Relaxed crystal structures

V3O5 (Cmc21), relaxed in r2SCAN+U:
{"group": "Cmc2_1", "cell": {"a": 3.74, "b": 9.806, "c": 9.736}, "sites": [["V", "4a", 0, 0.1909, 0.24], ["V", "4a", 0, 0.1344, 0.5537], ["V", "4a", 0, 0.1391, 0.9343], ["O", "4a", 0, 0.7601, 0.2441], ["O", "4a", 0, 0.0515, 0.1206], ["O", "4a", 0, 0.0463, 0.3801], ["O", "4a", 0, 0.3134, 0.0711], ["O", "4a", 0, 0.3028, 0.4211]]}

V3O4 (Cmmm), relaxed in r2SCAN+U:
{"group": "Cmmm", "cell": {"a": 5.895, "b": 8.435, "c": 2.966}, "sites": [["V", "2a", 0, 0, 0], ["V", "4f", 0.25, 0.25, 0.5], ["O", "4i", 0, 0.2423, 0], ["O", "4h", 0.222, 0, 0.5]]}

V3O4 (Fdd2), relaxed in r2SCAN+U:
{"group": "Fdd2", "cell": {"a": 10.068, "b": 9.712, "c": 5.836}, "sites": [["V", "8a", 0, 0, 0], ["V", "16b", -0.0014, 0.2738, -0.0106], ["O", "16b", 0.1661, 0.122, 0.0051], ["O", "16b", 0.1712, 0.1154, 0.4739]]}
